Relaxed structures from a DFT study of Cu on Zr's site in HfZrO4 (P-1)

They can include metastable forms and reference structures, such as a clean host or a free molecule. Learned potentials proposed many of the starting structures, and made any amorphous part.

A periodic cell (CuHf24O96Zr23, charge +1), relaxed in r2SCAN:
144
Lattice="4.2063 -10.4216 -5.2528 -4.2767 -10.3946 5.2606 -6.9153 -0.0147 -10.4522" pbc="T T T"
Zr -3.621 -10.693 -14.179
O -2.635 -9.057 -13.018
O -4.375 -11.323 -12.267
Cu -1.208 -9.897 -12.214
O -4.304 -6.084 -12.237
Hf -3.147 -12.79 -11.556
Hf -3.155 -7.603 -11.53
O -4.869 -8.679 -11.254
O -4.878 -13.914 -11.247
O -6.74 -16.91 -10.56
O -6.74 -11.705 -10.557
O -6.696 -6.492 -10.554
O -6.693 -1.299 -10.573
O -1.674 -11.795 -10.504
O -1.984 -9.14 -10.424
O -3.931 -17.374 -9.656
O -3.976 -12.136 -9.659
O -3.874 -6.974 -9.631
Hf -5.682 -18.406 -9.39
Hf -5.636 -13.242 -9.363
Hf -5.614 -8.041 -9.356
Hf -0.493 -8.044 -9.348
Hf -5.611 -2.822 -9.335
Zr -2.734 -15.849 -8.956
Zr -2.692 -10.671 -8.993
Zr -7.87 -15.842 -8.907
Zr -7.835 -10.64 -8.908
Zr -7.826 -5.43 -8.921
Zr -2.702 -5.445 -8.931
O -4.433 -9.548 -8.669
O -4.428 -4.361 -8.666
O -4.456 -14.753 -8.639
O 0.712 -9.514 -8.647
O -1.112 -11.765 -7.95
O -1.103 -6.593 -7.959
O -6.321 -1.424 -7.973
O -6.282 -16.985 -7.934
O -6.268 -11.78 -7.928
O -6.237 -6.569 -7.94
O -1.625 -9.067 -7.754
O -6.763 -14.266 -7.685
O -1.649 -14.25 -7.743
O -6.739 -9.062 -7.712
O -6.732 -3.889 -7.707
O 1.69 -11.303 -7.06
O -3.451 -16.544 -7.037
O -8.559 -11.288 -6.972
O -3.437 -11.316 -7.048
O -8.566 -6.106 -7.013
O -3.393 -6.061 -6.99
Zr -5.141 -10.21 -6.764
Zr -0.037 -10.203 -6.753
Zr -5.178 -15.409 -6.73
Zr -5.153 -4.991 -6.744
Hf -2.136 -17.925 -6.344
Hf -7.402 -12.804 -6.27
Hf -2.279 -12.807 -6.309
Hf -7.386 -7.591 -6.312
Hf -2.242 -7.609 -6.311
O -3.979 -3.345 -6.131
O -3.773 -19.186 -5.957
O -9.118 -13.855 -5.985
O -4.002 -13.893 -5.987
O -9.083 -8.699 -5.977
O -3.97 -8.679 -6.031
O 1.16 -8.684 -6.038
O -5.827 -16.905 -5.319
O -5.837 -11.677 -5.29
O -0.731 -11.697 -5.332
O -5.812 -6.514 -5.333
O -0.68 -6.485 -5.339
O -6.317 -14.337 -5.07
O -1.184 -14.335 -5.122
O -6.302 -9.142 -5.108
O -1.169 -9.139 -5.12
O -6.252 -3.975 -5.113
O -1.137 -3.935 -5.114
O -3.05 -17.348 -4.487
O 2.079 -12.152 -4.459
O -2.981 -1.728 -4.463
O -3.077 -12.134 -4.405
O -2.987 -6.975 -4.402
O 2.129 -6.945 -4.439
O -8.156 -12.117 -4.3
Hf -4.748 -2.76 -4.163
Hf -4.767 -13.233 -4.12
Hf 0.379 -13.231 -4.143
Hf -4.709 -8.016 -4.144
Hf 0.413 -8.034 -4.14
Zr -1.838 -15.843 -3.718
Zr -1.839 -10.638 -3.7
Zr -7 -10.522 -3.741
Zr -1.809 -5.45 -3.683
O -3.528 -4.316 -3.467
O -3.56 -14.733 -3.421
O 1.557 -14.74 -3.443
O -3.602 -9.571 -3.418
O 1.56 -9.543 -3.434
O -8.779 -9.545 -3.349
O -0.261 -16.983 -2.733
O -0.273 -11.775 -2.722
O -0.212 -6.571 -2.716
O -5.314 -6.53 -2.727
O -5.728 -11.722 -2.573
O -0.755 -19.472 -2.494
O -5.827 -14.279 -2.46
O -0.756 -14.268 -2.494
O -0.755 -9.063 -2.493
O -5.878 -9.013 -2.494
O -0.704 -3.851 -2.5
O -2.565 -16.524 -1.818
O -2.602 -11.321 -1.79
O -2.525 -6.072 -1.789
Zr -4.25 -15.422 -1.504
Zr 0.842 -15.382 -1.521
Zr -4.282 -10.175 -1.482
Zr 0.853 -10.19 -1.517
Zr 0.88 -4.975 -1.5
Zr -4.235 -4.926 -1.535
Hf -1.393 -18.021 -1.076
Hf -1.381 -12.803 -1.074
Hf -1.348 -7.592 -1.076
Hf -1.337 -2.385 -1.086
O -8.061 -10.156 -0.978
Hf -6.418 -12.939 -0.944
O -3.098 -13.89 -0.766
O -3.081 -8.667 -0.799
O -3.064 -3.447 -0.801
O -4.908 -11.689 -0.065
O -4.869 -6.443 -0.096
O -0.31 -19.54 0.109
O -0.302 -14.339 0.127
O -5.373 -9.108 0.139
O -0.272 -9.127 0.126
O -0.257 -3.918 0.121
O -2.121 -12.144 0.838
O -2.096 -6.946 0.818
Hf -3.813 -13.206 1.143
Hf -3.802 -8.017 1.127
Zr -6.062 -10.607 1.556
O -2.67 -14.726 1.841
O -2.647 -9.525 1.832
O -4.478 -11.75 2.535
Zr -3.385 -10.186 3.748

A periodic cell (CuHf12O48Zr11, charge +1), relaxed in r2SCAN:
72
Lattice="-6.0065 5.1987 -5.2178 -6.0416 -5.2094 -5.2139 -3.3502 0.0228 10.493" pbc="T T T"
O -10.831 -0.761 -8.297
O -8.518 -0.713 -6.882
Hf -7.404 -2.395 -6.326
Hf -7.356 2.816 -6.302
O -9.107 1.773 -6.084
Cu -9.958 0.149 -6.02
O -10.938 -1.321 -5.322
O -6.348 -3.915 -5.212
O -11.283 1.191 -5.097
O -6.245 1.258 -5.107
O -8.124 -1.74 -4.393
O -8.089 3.464 -4.418
Hf -9.836 -2.841 -4.108
Hf -4.819 -2.776 -4.145
Hf -9.798 2.437 -4.106
Zr -6.964 -0.212 -3.719
Zr -12.055 -0.231 -3.626
O -8.653 0.899 -3.393
O -6.037 -3.628 -2.674
O -10.452 -1.372 -2.693
O -5.332 -1.212 -2.735
O -5.719 1.723 -2.494
O -10.97 1.357 -2.445
O -7.62 -0.837 -1.758
O -2.502 -0.823 -1.75
O -7.448 4.319 -1.831
O -12.732 -0.855 -1.68
Zr -14.501 0.228 -1.462
Zr -9.398 0.198 -1.475
Zr -4.239 0.249 -1.533
Hf -6.451 -2.386 -1.118
Hf -6.547 2.773 -0.918
O -8.169 -3.486 -0.779
O -3.074 1.786 -0.818
O -8.238 1.731 -0.719
O -9.997 -1.288 -0.074
O -4.907 -1.286 -0.1
O -10.568 1.232 0.191
O -5.384 1.256 0.153
O -12.18 -1.911 0.916
O -7.199 -1.794 0.867
O -7.233 3.441 0.934
Hf -8.953 -2.832 1.112
Hf -8.995 2.368 1.18
Zr -0.857 -0.125 1.487
O -13.373 0.315 1.487
Zr -6.043 -0.251 1.566
Zr -11.216 -0.238 1.596
O -7.762 -4.336 1.842
O -7.784 0.848 1.845
O -2.644 0.842 1.783
O -4.437 -1.357 2.538
O -9.659 -1.342 2.549
O -9.574 3.849 2.556
O -10.092 -3.838 2.727
O -4.902 1.337 2.757
O -10.102 1.364 2.766
O -6.749 -0.861 3.528
Zr -3.307 0.197 3.721
Zr -8.493 0.233 3.758
Hf -5.603 -2.411 4.204
Hf -5.516 2.787 4.161
O -7.29 1.78 4.432
O -7.342 -3.42 4.481
O -4.014 -1.307 5.148
O -9.136 3.925 5.139
O -9.152 -1.295 5.167
O -4.441 1.234 5.331
O -6.299 -1.893 6.207
Hf -7.966 2.458 6.298
Zr -5.156 -0.222 6.784
O -6.902 0.833 7.009

A periodic cell (CuHf24O96Zr23, charge +1), relaxed in r2SCAN:
144
Lattice="4.2063 -10.4216 -5.2528 -4.2767 -10.3946 5.2606 -6.9153 -0.0147 -10.4522" pbc="T T T"
Zr -3.579 -10.552 -14.226
O -2.71 -8.867 -13.169
O -4.145 -11.29 -12.321
O -4.302 -6.101 -12.253
Hf -3.104 -7.625 -11.615
Hf -3.227 -12.834 -11.424
Cu -0.595 -10.267 -11.299
O -4.83 -8.704 -11.259
O -4.911 -13.875 -11.223
O -6.744 -16.923 -10.55
O -6.688 -11.699 -10.567
O -1.567 -11.737 -10.616
O -6.692 -6.506 -10.576
O -6.692 -1.302 -10.595
O -1.931 -9.234 -10.396
O -3.916 -12.166 -9.575
O -3.846 -7.001 -9.642
O -3.905 -17.511 -9.522
Hf -5.763 -18.404 -9.374
Hf -5.593 -8.008 -9.368
Hf -0.469 -7.994 -9.38
Hf -5.517 -2.765 -9.433
Hf -5.668 -13.242 -9.324
Zr -7.845 -5.423 -8.95
Zr -2.704 -5.438 -8.957
Zr -2.744 -15.868 -8.924
Zr -7.888 -15.839 -8.915
Zr -7.834 -10.616 -8.921
Zr -2.711 -10.634 -8.913
O -4.462 -14.761 -8.667
O -4.434 -9.541 -8.657
O 0.676 -9.548 -8.712
O -4.458 -4.381 -8.701
O -5.696 -0.744 -8.317
O -6.247 -16.888 -7.955
O -1.133 -11.776 -7.97
O -1.12 -6.558 -7.967
O -6.253 -6.483 -7.966
O -6.254 -11.746 -7.939
O -1.634 -14.268 -7.732
O -6.763 -14.235 -7.714
O -6.73 -9.003 -7.708
O -1.63 -9.043 -7.743
O -6.619 -3.483 -7.736
O 1.697 -11.276 -7.05
O -3.421 -16.46 -6.982
O -3.415 -11.254 -6.99
O -8.532 -11.249 -6.956
O -3.426 -6.053 -7.008
O -8.511 -6.008 -6.951
Zr -0.041 -10.19 -6.767
Zr -5.144 -4.952 -6.766
Zr -5.173 -15.402 -6.732
Zr -5.163 -10.176 -6.727
Hf -2.265 -18.008 -6.328
Hf -7.356 -12.791 -6.303
Hf -2.268 -12.802 -6.305
Hf -7.4 -7.59 -6.275
Hf -2.261 -7.582 -6.311
O -4.037 -19.04 -6.119
O 1.133 -8.652 -6.082
O -9.107 -13.837 -6.026
O -3.995 -13.846 -6.035
O -9.129 -8.618 -6.008
O -3.999 -8.642 -6.026
O -3.949 -3.451 -6.033
O -0.691 -6.468 -5.352
O -5.834 -16.916 -5.332
O -0.707 -16.89 -5.343
O -5.8 -11.666 -5.319
O -0.697 -11.678 -5.343
O -5.84 -6.477 -5.326
O -6.287 -14.358 -5.111
O -1.17 -14.324 -5.114
O -6.342 -9.149 -5.073
O -1.173 -9.121 -5.119
O -6.281 -3.94 -5.094
O -1.147 -3.904 -5.12
O 2.118 -6.937 -4.465
O -3.027 -17.364 -4.426
O -3.02 -12.149 -4.395
O 2.122 -12.126 -4.446
O -3.006 -6.942 -4.41
O -2.983 -1.75 -4.396
O -7.979 -12.296 -4.338
Hf 0.403 -8.011 -4.161
Hf -4.752 -13.212 -4.132
Hf 0.416 -13.199 -4.15
Hf -4.73 -8.011 -4.129
Hf -4.697 -2.832 -4.118
Zr -1.844 -15.813 -3.714
Zr -6.991 -10.629 -3.659
Zr -1.822 -10.626 -3.704
O -9.155 -10.087 -3.749
Zr -1.8 -5.42 -3.706
O 1.554 -9.547 -3.47
O -3.581 -14.73 -3.434
O 1.581 -14.71 -3.41
O -3.56 -9.527 -3.42
O -3.532 -4.334 -3.42
O -0.247 -16.948 -2.728
O -0.224 -11.755 -2.721
O -5.452 -11.739 -2.702
O -5.346 -6.56 -2.706
O -0.216 -6.558 -2.736
O -0.767 -19.439 -2.548
O -5.882 -14.23 -2.477
O -0.742 -14.244 -2.496
O -0.704 -9.056 -2.484
O -5.879 -9.038 -2.503
O -0.704 -3.839 -2.499
O -2.572 -16.461 -1.805
O -2.551 -11.278 -1.784
O -2.516 -6.074 -1.782
O -7.648 -11.108 -1.636
Zr -4.302 -15.359 -1.503
Zr 0.821 -15.388 -1.521
Zr -4.277 -10.169 -1.504
Zr 0.902 -10.184 -1.533
Zr -4.251 -4.973 -1.498
Zr 0.875 -4.975 -1.519
Hf -1.422 -17.993 -1.118
Hf -1.371 -12.782 -1.078
Hf -1.345 -7.592 -1.089
Hf -1.346 -2.372 -1.082
Hf -6.523 -12.769 -1.035
O -3.092 -13.854 -0.785
O -3.07 -8.659 -0.784
O -3.054 -3.459 -0.786
O -4.931 -11.668 -0.09
O -0.361 -19.522 0.004
O -0.299 -14.34 0.124
O -5.398 -9.11 0.114
O -0.243 -9.129 0.114
O -0.226 -3.933 0.118
O -2.103 -12.129 0.834
O -2.098 -6.914 0.83
Hf -3.844 -13.198 1.113
Hf -3.833 -8.004 1.101
Zr -6.061 -10.608 1.543
O -2.68 -14.716 1.827
O -2.643 -9.505 1.819
O -4.473 -11.734 2.518
Zr -3.373 -10.161 3.728

A periodic cell (CuHf12O48Zr11, charge +3), relaxed in r2SCAN:
72
Lattice="-6.0065 5.1987 -5.2178 -6.0416 -5.2094 -5.2139 -3.3502 0.0228 10.493" pbc="T T T"
O -8.561 -0.827 -7.005
Cu -10.35 -0.076 -7.011
Hf -7.376 -2.405 -6.278
O -10.063 1.396 -5.852
O -10.969 -1.161 -5.448
O -6.279 -3.9 -5.084
O -6.258 1.295 -5.134
O -11.294 1.424 -5.029
O -8.092 3.393 -4.541
O -8.12 -1.727 -4.417
Hf -9.808 -2.818 -4.122
Hf -9.781 2.505 -3.928
Zr -6.941 -0.197 -3.706
Zr -12.046 -0.236 -3.644
O -8.624 0.942 -3.392
O -5.367 -1.386 -2.696
O -10.458 -1.34 -2.75
O -5.248 3.803 -2.746
O -5.798 1.361 -2.505
O -5.878 -3.979 -2.449
O -10.937 1.39 -2.422
O -7.662 4.233 -1.884
O -2.508 -0.984 -1.809
O -12.757 -0.891 -1.783
O -7.654 -0.878 -1.801
Zr -9.366 0.23 -1.473
Zr -4.209 0.204 -1.492
Zr -14.444 0.28 -1.463
Hf -6.473 -2.333 -1.073
Hf -6.46 2.8 -1.081
O -3.032 1.728 -0.805
O -8.118 -3.503 -0.741
O -8.163 1.723 -0.749
O -10.016 -1.277 -0.091
O -4.87 -1.248 -0.057
O -5.352 1.326 0.13
O -10.486 1.289 0.182
O -12.342 -1.713 0.84
O -7.221 -1.692 0.801
O -7.175 3.504 0.805
Hf -8.931 -2.791 1.12
Hf -8.904 2.395 1.117
Zr -11.163 -0.197 1.544
Zr -0.919 -0.217 1.494
Zr -6.032 -0.175 1.556
O -2.609 0.883 1.795
O -7.674 -4.224 1.877
O -7.751 0.901 1.853
O -12.949 0.879 1.978
O -9.657 -1.306 2.548
O -9.479 3.895 2.549
O -4.438 -1.294 2.581
O -10.036 -3.826 2.786
O -10.078 1.407 2.778
O -4.891 1.367 2.763
O -6.782 -0.914 3.449
Zr -8.475 0.221 3.753
Zr -3.319 0.243 3.754
Hf -10.483 2.924 4.145
Hf -5.577 -2.363 4.222
Hf -5.535 2.821 4.161
O -7.251 1.726 4.459
O -7.236 -3.512 4.584
O -9.135 -1.264 5.17
O -3.997 -1.262 5.164
O -9.069 3.979 5.156
O -4.436 1.301 5.38
O -6.327 -1.737 6.11
Hf -7.954 2.344 6.327
Hf -8.073 -2.772 6.391
Zr -5.101 -0.209 6.786
O -6.826 0.868 7.085

A periodic cell (CuHf12O48Zr11, charge +3), relaxed in r2SCAN:
72
Lattice="-6.0065 5.1987 -5.2178 -6.0416 -5.2094 -5.2139 -3.3502 0.0228 10.493" pbc="T T T"
Cu -10.141 0.266 -7.108
O -8.526 -0.733 -7.024
Hf -7.42 -2.38 -6.29
Hf -7.338 2.764 -6.33
O -9.212 1.803 -6.168
O -11.001 -0.104 -5.457
O -6.314 -3.914 -5.062
O -6.262 1.268 -5.135
O -11.494 1.218 -5
O -8.147 -1.731 -4.408
O -8.098 3.397 -4.428
Hf -9.796 2.381 -4.11
Hf -9.735 -2.938 -4.023
Zr -6.94 -0.203 -3.724
Zr -6.839 4.931 -3.667
Zr -12.165 -0.23 -3.471
O -8.663 0.877 -3.419
O -10.513 -1.412 -2.765
O -5.379 -1.341 -2.718
O -5.187 3.842 -2.607
O -5.705 -3.888 -2.452
O -5.843 1.379 -2.505
O -10.973 1.331 -2.444
O -7.673 -0.898 -1.802
O -7.631 4.238 -1.836
O -12.809 -0.904 -1.655
O -2.485 -0.855 -1.74
Zr -9.391 0.193 -1.512
Zr -4.235 0.209 -1.503
Zr -14.574 0.234 -1.386
Hf -6.509 -2.364 -1.087
Hf -6.542 2.741 -1.073
O -8.168 -3.515 -0.767
O -8.184 1.711 -0.789
O -3.095 1.795 -0.786
O -10.017 -1.305 -0.11
O -4.935 -1.293 -0.091
O -10.465 1.27 0.152
O -5.329 1.366 0.154
O -7.212 -1.783 0.827
O -7.087 3.441 0.804
O -12.295 -1.8 0.886
Hf -8.955 -2.824 1.133
Hf -8.916 2.387 1.142
Zr -11.111 -0.235 1.502
Zr -6.026 -0.235 1.56
O -12.93 0.817 1.703
O -2.545 0.84 1.844
O -7.739 0.878 1.831
O -7.829 -4.32 1.922
O -4.426 -1.389 2.526
O -9.631 -1.347 2.541
O -9.537 3.847 2.573
O -10.055 1.363 2.739
O -10.119 -3.832 2.822
O -4.878 1.284 2.788
O -6.764 -0.92 3.448
Zr -8.476 0.217 3.747
Zr -3.328 0.167 3.772
Hf -5.567 -2.39 4.193
Hf -5.55 2.756 4.186
O -7.284 -3.491 4.528
O -7.266 1.707 4.474
O -9.158 -1.276 5.154
O -3.981 -1.301 5.17
O -9.124 3.926 5.223
O -4.454 1.262 5.392
O -6.318 -1.736 6.097
Hf -8.075 -2.726 6.352
Hf -7.982 2.381 6.351
Zr -5.129 -0.211 6.809
O -6.878 0.853 7.089

A periodic cell (CuHf12O48Zr11, charge +3), relaxed in r2SCAN:
72
Lattice="-6.0065 5.1987 -5.2178 -6.0416 -5.2094 -5.2139 -3.3502 0.0228 10.493" pbc="T T T"
O -8.524 -0.904 -7.058
Cu -10.069 0.009 -6.788
O -11.6 1.035 -6.493
Hf -7.347 -2.422 -6.26
O -9.089 1.606 -5.974
O -10.847 -1.205 -5.367
O -11.577 1.347 -5.055
O -6.259 1.266 -5.144
O -6.218 -3.924 -4.948
O -8.171 3.459 -4.515
O -8.123 -1.698 -4.437
Hf -9.807 -2.796 -4.109
Hf -9.83 2.386 -4.137
Zr -6.968 4.864 -3.767
Zr -6.932 -0.203 -3.72
Zr -12.098 -0.273 -3.645
O -8.63 0.942 -3.401
O -5.34 3.838 -2.764
O -5.455 -1.551 -2.722
O -10.485 -1.351 -2.705
O -10.988 1.38 -2.56
O -5.796 1.317 -2.5
O -2.555 -0.965 -1.86
O -7.66 4.266 -1.868
O -12.811 -0.928 -1.787
O -7.71 -0.815 -1.817
Zr -4.202 0.229 -1.509
Zr -9.415 0.264 -1.51
Zr -14.498 0.203 -1.435
Hf -6.41 2.833 -1.111
Hf -6.589 -2.21 -0.998
O -8.158 1.744 -0.799
O -2.988 1.677 -0.762
O -8.186 -3.437 -0.75
O -10.058 -1.24 -0.077
O -4.937 -1.242 -0.099
O -10.519 1.322 0.112
O -5.334 1.346 0.125
O -12.409 -1.669 0.812
O -7.304 -1.604 0.823
O -7.185 3.493 0.757
Hf -8.925 2.411 1.074
Hf -8.961 -2.788 1.151
Zr -11.196 -0.186 1.517
Zr -6.002 -0.146 1.549
O -7.731 0.957 1.842
O -2.532 0.951 1.845
O -7.773 -4.286 1.866
O -13.044 0.915 2.011
O -9.674 -1.33 2.539
O -4.426 -1.326 2.495
O -9.549 3.857 2.511
O -10.088 1.354 2.71
O -10.062 -3.855 2.844
O -4.894 1.358 2.756
O -6.784 -0.9 3.408
Zr -8.48 0.246 3.718
Zr -3.316 0.247 3.728
Hf -5.537 -2.338 4.106
Hf -10.708 2.769 4.105
Hf -5.545 2.818 4.174
O -7.224 -3.512 4.489
O -7.248 1.705 4.468
O -9.113 -1.266 5.138
O -3.984 -1.242 5.109
O -9.181 3.897 5.111
O -4.458 1.327 5.396
O -6.295 -1.659 5.989
Hf -7.953 -2.691 6.267
Hf -8.025 2.384 6.326
Zr -5.094 -0.18 6.773
O -6.839 0.907 7.081

A periodic cell (CuHf12O48Zr11, charge -2, atomic moments summing to 1 μB), relaxed in r2SCAN:
72
Lattice="-6.0065 5.1987 -5.2178 -6.0416 -5.2094 -5.2139 -3.3502 0.0228 10.493" pbc="T T T"
O -8.497 -0.876 -7.02
Cu -10.152 0.149 -6.959
Hf -7.38 -2.369 -6.298
Hf -7.411 2.789 -6.278
O -9.091 1.793 -5.986
O -10.95 -1.28 -5.273
O -6.27 -3.928 -5.09
O -6.258 1.269 -5.086
O -11.515 1.407 -4.912
O -8.109 -1.75 -4.395
O -8.098 3.49 -4.389
Hf -9.858 -2.778 -4.12
Hf -9.805 2.345 -4.148
Zr -12.022 -0.193 -3.695
Zr -6.911 -0.245 -3.666
O -8.623 0.87 -3.377
O -5.406 3.737 -2.763
O -5.314 -1.389 -2.707
O -10.453 -1.348 -2.673
O -5.8 -3.9 -2.463
O -5.823 1.303 -2.456
O -10.922 1.335 -2.403
O -12.779 -0.866 -1.752
O -7.623 -0.913 -1.765
O -2.502 -0.853 -1.799
O -7.65 4.331 -1.761
Zr -14.517 0.229 -1.467
Zr -9.331 0.225 -1.459
Zr -4.241 0.226 -1.495
Hf -6.409 -2.46 -1.053
Hf -6.419 2.865 -1.062
O -8.194 -3.46 -0.77
O -8.145 1.742 -0.756
O -3.053 1.751 -0.798
O -10.042 -1.269 -0.066
O -4.903 -1.25 -0.098
O -5.367 1.288 0.145
O -10.475 1.297 0.174
O -7.258 -1.694 0.83
O -7.228 3.508 0.83
O -12.362 -1.743 0.85
Hf -8.938 -2.807 1.125
Hf -8.916 2.409 1.13
Zr -6.03 -0.224 1.538
Zr -11.169 -0.214 1.582
Zr -0.864 -0.218 1.553
O -12.849 0.9 1.749
O -7.799 -4.32 1.836
O -7.75 0.902 1.841
O -2.629 0.898 1.814
O -4.462 -1.357 2.512
O -9.545 -1.346 2.548
O -9.565 3.872 2.521
O -10.101 -3.822 2.782
O -10.051 1.375 2.787
O -4.946 1.38 2.752
O -6.751 -0.864 3.467
Zr -3.349 0.243 3.713
Zr -8.486 0.239 3.754
Hf -5.574 -2.382 4.168
Hf -5.57 2.844 4.167
O -7.312 -3.435 4.441
O -7.283 1.751 4.447
O -4.014 -1.261 5.128
O -9.121 3.945 5.145
O -9.14 -1.257 5.171
O -4.476 1.296 5.368
O -6.33 -1.719 6.066
Hf -8.049 -2.824 6.384
Hf -8.052 2.396 6.357
Zr -5.137 -0.205 6.776
O -6.872 0.891 7.06

A periodic cell (CuHf12O48Zr11, charge +2, atomic moments summing to 1 μB), relaxed in r2SCAN:
72
Lattice="-6.0065 5.1987 -5.2178 -6.0416 -5.2094 -5.2139 -3.3502 0.0228 10.493" pbc="T T T"
O -8.565 -0.906 -7.035
Cu -10.332 -0.127 -6.903
O -9.194 1.775 -6.853
Hf -7.403 -2.428 -6.296
O -10.942 -1.23 -5.384
O -6.314 -3.928 -5.11
O -6.259 1.274 -5.118
O -11.329 1.397 -4.99
O -8.177 3.338 -4.573
O -8.127 -1.762 -4.421
Hf -9.847 -2.811 -4.115
Hf -4.837 -2.761 -4.107
Hf -9.911 2.452 -3.969
Zr -12.016 -0.168 -3.702
Zr -6.979 -0.215 -3.684
O -8.69 0.884 -3.451
O -5.363 -1.355 -2.678
O -10.48 -1.34 -2.732
O -5.299 3.841 -2.731
O -5.847 -3.929 -2.535
O -5.833 1.363 -2.497
O -10.947 1.359 -2.362
O -7.697 4.236 -1.894
O -12.805 -0.93 -1.817
O -7.664 -0.925 -1.804
O -2.519 -0.915 -1.806
Zr -9.343 0.204 -1.467
Zr -4.282 0.224 -1.493
Zr -14.462 0.239 -1.447
Hf -6.409 -2.45 -1.05
Hf -6.469 2.833 -1.078
O -3.053 1.705 -0.799
O -8.119 -3.554 -0.727
O -8.159 1.712 -0.746
O -10.033 -1.288 -0.078
O -4.878 -1.254 -0.068
O -5.383 1.312 0.139
O -10.467 1.278 0.228
O -7.249 -1.673 0.784
O -12.419 -1.579 0.834
O -7.22 3.563 0.767
Hf -8.905 -2.822 1.115
Hf -8.881 2.4 1.127
Zr -6.044 -0.206 1.549
Zr -0.958 -0.234 1.494
Zr -11.061 -0.248 1.587
O -2.66 0.859 1.793
O -7.688 -4.206 1.946
O -7.702 0.934 1.896
O -12.67 1.254 2.352
O -9.589 -1.343 2.546
O -4.485 -1.334 2.574
O -9.538 3.863 2.551
O -10.063 -3.852 2.784
O -10 1.348 2.789
O -4.925 1.367 2.781
O -6.81 -0.983 3.468
Zr -3.359 0.231 3.746
Zr -8.446 0.224 3.784
Hf -10.57 2.847 4.134
Hf -5.563 2.852 4.156
Hf -5.6 -2.413 4.269
O -7.239 1.719 4.517
O -7.203 -3.649 4.758
O -9.149 -1.292 5.184
O -4.044 -1.276 5.164
O -9.133 3.942 5.165
O -4.452 1.305 5.387
O -6.397 -1.696 6.125
Hf -8.007 2.387 6.354
Zr -5.125 -0.181 6.785
O -6.841 0.923 7.097

A periodic cell (CuHf12O48Zr11, charge +3), relaxed in HSE06:
72
Lattice="-6.0065 5.1987 -5.2178 -6.0416 -5.2094 -5.2139 -3.3502 0.0228 10.493" pbc="T T T"
Cu -10.301 1.127 -6.785
Hf -7.281 -2.643 -6.295
O -8.875 1.641 -5.881
O -9.541 -0.935 -5.846
O -10.767 -1.382 -5.32
O -11.265 1.307 -5.2
O -6.249 -3.94 -5.117
O -6.186 1.276 -5.12
O -8.532 -1.333 -4.915
O -8.114 3.578 -4.502
Hf -9.746 2.422 -4.108
Zr -12.022 -0.174 -3.675
Zr -6.856 -0.114 -3.679
Zr -6.841 4.912 -3.665
O -8.517 1.003 -3.307
O -5.436 3.692 -2.775
O -10.478 -1.388 -2.728
O -5.326 -1.345 -2.715
O -5.836 -3.866 -2.523
O -5.789 1.216 -2.476
O -10.897 1.319 -2.497
O -7.787 -1.092 -2.07
O -2.521 -0.973 -1.9
O -12.772 -0.941 -1.853
O -7.71 4.209 -1.86
Zr -14.412 0.175 -1.482
Zr -9.342 0.2 -1.536
Zr -4.19 0.153 -1.504
Hf -6.461 2.771 -1.168
Hf -6.537 -2.36 -1.097
O -8.148 -3.571 -0.671
O -8.091 1.615 -0.736
O -2.969 1.627 -0.699
O -10.03 -1.252 -0.085
O -4.936 -1.302 -0.112
O -10.446 1.305 0.124
O -5.333 1.236 0.153
O -7.344 -1.594 0.686
O -7.07 3.515 0.717
O -12.375 -1.596 0.855
Hf -8.953 -2.809 1.105
Hf -8.838 2.409 1.095
Hf -3.863 2.231 1.197
Zr -6.065 -0.26 1.53
Zr -11.164 -0.069 1.451
O -7.636 -4.207 1.896
O -7.704 0.933 1.91
O -2.483 1.007 1.915
O -12.794 1.058 2.123
O -4.495 -1.335 2.512
O -9.506 3.877 2.49
O -9.978 -1.301 2.634
O -10.022 1.361 2.743
O -9.972 -3.891 2.757
O -4.914 1.296 2.78
O -6.926 -1.049 3.339
Zr -3.315 0.2 3.739
Zr -8.474 0.251 3.744
Hf -5.581 -2.379 4.139
Hf -10.616 2.862 4.15
Hf -5.539 2.816 4.169
O -7.211 1.673 4.491
O -7.188 -3.617 4.608
O -4.003 -1.282 5.115
O -9.077 3.95 5.125
O -9.283 -1.321 5.22
O -4.45 1.296 5.384
O -6.382 -1.619 5.957
Hf -8.037 -2.756 6.339
Hf -7.971 2.4 6.36
Zr -5.125 -0.227 6.753
O -6.759 0.97 7.158
